Relaxed surfaces of LiTiO2 (Fd-3m)

Miller indices refer to the conventional cell with roughly a = 8.4 Å. A slab's termination, or an adsorbate's site, needn't be the most stable one. Unless it was free, the lattice is the bulk crystal's, which may come from another functional.

A (100) slab (16 Li, 32 O and 16 Ti atoms, net moment 3.7 μB), relaxed in r2SCAN with the first 32 atoms held:
64
Lattice="5.8856 0 0 0 5.8856 0 0 0 29.3184" pbc="T T F"
Li 2.946 0 11.534
Li 5.882 0 11.534
O 4.414 1.492 11.514
Ti 2.978 2.943 11.519
Ti 5.85 2.943 11.519
O 4.414 4.394 11.514
O 1.471 1.544 11.59
O 1.471 4.342 11.59
O 0.021 0 13.641
O 2.922 0 13.641
Ti 1.471 1.436 13.635
Li 4.414 1.468 13.621
O 0.072 2.943 13.565
O 2.87 2.943 13.565
Ti 1.471 4.449 13.635
Li 4.414 4.418 13.621
Ti 0.035 0 15.683
Ti 2.908 0 15.683
O 1.471 1.451 15.678
Li 0.004 2.943 15.698
Li 2.939 2.943 15.698
O 1.471 4.435 15.678
O 4.414 1.399 15.754
O 4.414 4.487 15.754
O 3.015 0 17.729
O 5.813 0 17.729
Li 1.471 1.475 17.785
Ti 4.414 1.506 17.799
O 2.963 2.943 17.805
O 5.865 2.943 17.805
Li 1.471 4.41 17.785
Ti 4.414 4.379 17.799
O 1.471 1.344 7.23
O 1.471 4.542 7.23
O 4.414 1.34 7.428
Li 0.124 2.943 7.379
Li 2.819 2.943 7.379
O 4.414 4.546 7.428
Ti 0.079 0 7.557
Ti 2.864 0 7.557
O 2.994 0 9.421
O 5.834 0 9.421
O 0.074 2.943 9.433
O 2.869 2.943 9.433
Li 1.471 1.509 9.544
Ti 4.414 1.645 9.505
Ti 4.414 4.241 9.505
Li 1.471 4.376 9.544
Li 2.981 0 19.774
Li 5.847 0 19.774
Ti 3.116 2.943 19.813
Ti 5.712 2.943 19.813
O 4.414 1.398 19.885
O 1.471 1.523 19.897
O 1.471 4.363 19.897
O 4.414 4.488 19.885
Ti 1.471 1.393 21.761
Ti 1.471 4.493 21.761
Li 4.414 1.348 21.939
O 0.132 2.943 21.891
O 2.811 2.943 21.891
Li 4.414 4.538 21.939
O 0.127 0 22.089
O 2.815 0 22.089

A (100) slab (16 Li, 32 O and 16 Ti atoms), relaxed in r2SCAN with the first 32 atoms held:
64
Lattice="5.8856 0 0 0 5.8856 0 0 0 29.3808" pbc="T T F"
O 0.072 2.943 11.514
O 2.87 2.943 11.514
O 0.021 0 11.59
O 2.922 0 11.59
Ti 1.471 1.436 11.584
Li 4.414 1.468 11.57
Ti 1.471 4.449 11.584
Li 4.414 4.418 11.57
Ti 0.035 0 13.633
Ti 2.908 0 13.633
O 1.471 1.451 13.627
Li 0.004 2.943 13.647
Li 2.939 2.943 13.647
O 1.471 4.435 13.627
O 4.414 1.399 13.703
O 4.414 4.487 13.703
O 3.015 0 15.678
O 5.813 0 15.678
Li 1.471 1.475 15.734
Ti 4.414 1.506 15.748
Li 1.471 4.41 15.734
Ti 4.414 4.379 15.748
O 2.963 2.943 15.754
O 5.865 2.943 15.754
Li 2.946 0 17.811
Li 5.882 0 17.811
O 4.414 1.492 17.791
Ti 2.978 2.943 17.796
Ti 5.85 2.943 17.796
O 4.414 4.394 17.791
O 1.471 1.544 17.867
O 1.471 4.342 17.867
O 3.075 0 7.329
O 5.753 0 7.329
Li 1.471 1.374 7.443
O 3.041 2.943 7.396
O 5.788 2.943 7.396
Li 1.471 4.512 7.443
Ti 4.414 1.428 7.537
Ti 4.414 4.457 7.537
Ti 3.009 2.943 9.446
Ti 5.82 2.943 9.446
Li 0.019 0 9.529
Li 2.924 0 9.529
O 4.414 1.445 9.493
O 1.471 1.542 9.534
O 1.471 4.344 9.534
O 4.414 4.44 9.493
O 0.07 2.943 19.847
O 2.873 2.943 19.847
O 2.969 0 19.89
O 5.859 0 19.89
Ti 1.471 1.405 19.936
Li 4.414 1.49 19.852
Li 4.414 4.395 19.852
Ti 1.471 4.48 19.936
Ti 2.986 0 21.845
Ti 5.843 0 21.845
Li 3.041 2.943 21.939
Li 5.788 2.943 21.939
O 1.471 1.373 21.987
O 1.471 4.512 21.987
O 4.414 1.339 22.054
O 4.414 4.547 22.054
